Relaxed structures: Fm-3m Pd(100) on R-3m Ca2PI(10-14)

10 cells of Pd(100) on 2 of Ca2PI(10-14), with [021] along [1-210]; the film is strained by +2.0% and −1.6% in the plane and −0.1% along its normal. The learned potential PET-MAD placed the film on the substrate, for up to three pairs of terminations. DFT then relaxed up to 6 Å on each side of the interface, with the rest of the substrate held and the rest of the film rigid, and the same atoms of each slab alone.

The interface (Ca24I12P12Pd60), relaxed in r2SCAN+rVV10:
108
Lattice="8.578 0 0 0 8.8878 0 0 0 40.96" pbc="T T F"
I 2.144 3.005 6.69
I 6.433 3.005 6.69
Ca 0 5.642 6.737
Ca 4.289 5.642 6.737
P 2.145 7.388 6.824
P 6.434 7.388 6.824
Ca 0 0.368 7.047
Ca 4.29 0.368 7.047
Ca 2.144 7.644 9.649
Ca 6.433 7.644 9.649
P 0 0.621 9.879
P 4.289 0.621 9.879
I 4.288 5.045 9.909
I 8.577 5.045 9.909
Ca 2.145 2.474 10.084
Ca 6.434 2.474 10.084
Ca 0 0.82 12.702
Ca 4.289 0.82 12.702
P 2.145 2.679 12.946
P 6.434 2.679 12.946
I 2.145 7.122 12.946
I 6.434 7.122 12.946
Ca 0 4.537 13.19
Ca 4.289 4.537 13.19
Ca 2.145 2.89 15.787
Ca 6.434 2.89 15.787
I 0 0.304 16.031
I 4.289 0.304 16.031
P 0 4.748 16.031
P 4.289 4.748 16.031
Ca 2.145 6.607 16.275
Ca 6.434 6.607 16.275
Ca 4.289 4.949 18.847
Ca 0.002 4.979 18.878
I 6.423 2.291 19.04
I 2.149 2.296 19.053
P 2.183 6.834 19.139
P 6.4 6.836 19.129
Ca 4.291 8.644 19.233
Ca 0.006 8.639 19.38
I 4.266 4.263 21.901
I 8.531 4.441 22.017
Ca 6.434 6.829 22.083
Ca 2.123 6.901 22.115
P 0.01 8.802 22.097
Ca 6.594 1.879 22.309
Ca 1.93 2 22.367
P 4.429 0.061 23.316
Pd 0.213 0.083 24.386
Pd 7.945 2.769 24.632
Pd 4.518 4.533 24.567
Pd 7.098 5.426 24.602
Pd 3.655 7.143 24.569
Pd 6.24 8.103 24.579
Pd 2.762 0.943 24.691
Pd 5.313 1.868 24.684
Pd 1.93 3.662 24.677
Pd 1.076 6.287 24.668
Pd 7.914 7.235 26.546
Pd 4.514 0.047 26.637
Pd 7.104 0.975 26.558
Pd 1.063 1.832 26.569
Pd 3.621 2.778 26.613
Pd 6.207 3.628 26.576
Pd 0.209 4.536 26.616
Pd 2.814 5.451 26.588
Pd 5.388 6.282 26.56
Pd 1.893 8.075 26.565
Pd 0.209 0.085 28.519
Pd 2.772 0.965 28.518
Pd 5.358 1.86 28.52
Pd 7.93 2.745 28.522
Pd 1.924 3.645 28.529
Pd 4.506 4.534 28.521
Pd 7.073 5.42 28.519
Pd 1.064 6.321 28.52
Pd 3.649 7.188 28.527
Pd 6.232 8.079 28.526
Pd 4.5 0.084 30.447
Pd 7.073 0.973 30.447
Pd 1.069 1.862 30.447
Pd 3.642 2.751 30.447
Pd 6.216 3.639 30.447
Pd 0.211 4.528 30.447
Pd 2.784 5.417 30.447
Pd 5.358 6.306 30.447
Pd 7.931 7.195 30.447
Pd 1.927 8.083 30.447
Pd 0.21 0.084 32.373
Pd 2.783 0.972 32.373
Pd 5.357 1.861 32.373
Pd 7.93 2.75 32.373
Pd 1.925 3.639 32.373
Pd 4.499 4.527 32.373
Pd 7.072 5.416 32.373
Pd 1.068 6.305 32.373
Pd 3.641 7.194 32.373
Pd 6.215 8.083 32.373
Pd 4.498 0.084 34.287
Pd 7.071 0.973 34.287
Pd 1.067 1.861 34.287
Pd 3.64 2.75 34.287
Pd 6.213 3.639 34.287
Pd 0.209 4.528 34.287
Pd 2.782 5.416 34.287
Pd 5.356 6.305 34.287
Pd 7.929 7.194 34.287
Pd 1.924 8.083 34.287

The strained slab of Fm-3m Pd(100) alone (Pd60), relaxed in r2SCAN+rVV10:
60
Lattice="8.578 0 0 0 8.8878 0 0 0 23.04" pbc="T T F"
Pd 0.213 0.084 6.717
Pd 2.784 0.977 6.717
Pd 5.359 1.865 6.717
Pd 7.934 2.752 6.719
Pd 1.927 3.642 6.717
Pd 4.5 4.532 6.717
Pd 7.074 5.418 6.718
Pd 1.069 6.306 6.717
Pd 3.644 7.197 6.718
Pd 6.218 8.085 6.717
Pd 4.5 0.087 8.632
Pd 7.074 0.974 8.632
Pd 1.07 1.864 8.632
Pd 3.643 2.753 8.632
Pd 6.216 3.641 8.632
Pd 0.212 4.53 8.632
Pd 2.784 5.419 8.632
Pd 5.359 6.308 8.633
Pd 7.933 7.197 8.632
Pd 1.928 8.086 8.632
Pd 0.212 0.086 10.558
Pd 2.785 0.975 10.559
Pd 5.359 1.863 10.558
Pd 7.932 2.752 10.558
Pd 1.927 3.641 10.558
Pd 4.5 4.53 10.558
Pd 7.074 5.418 10.558
Pd 1.069 6.308 10.559
Pd 3.643 7.196 10.558
Pd 6.216 8.085 10.558
Pd 4.501 0.084 12.483
Pd 7.074 0.973 12.483
Pd 1.07 1.862 12.483
Pd 3.643 2.75 12.483
Pd 6.217 3.639 12.483
Pd 0.212 4.528 12.483
Pd 2.785 5.417 12.483
Pd 5.359 6.306 12.483
Pd 7.932 7.194 12.483
Pd 1.928 8.083 12.483
Pd 0.211 0.083 14.409
Pd 2.784 0.972 14.409
Pd 5.358 1.861 14.409
Pd 7.931 2.75 14.409
Pd 1.926 3.638 14.409
Pd 4.5 4.527 14.409
Pd 7.073 5.416 14.409
Pd 1.069 6.305 14.409
Pd 3.642 7.194 14.409
Pd 6.215 8.082 14.409
Pd 4.499 0.083 16.323
Pd 7.072 0.972 16.323
Pd 1.068 1.861 16.323
Pd 3.641 2.75 16.323
Pd 6.214 3.639 16.323
Pd 0.21 4.527 16.323
Pd 2.783 5.416 16.323
Pd 5.357 6.305 16.323
Pd 7.93 7.194 16.323
Pd 1.925 8.082 16.323
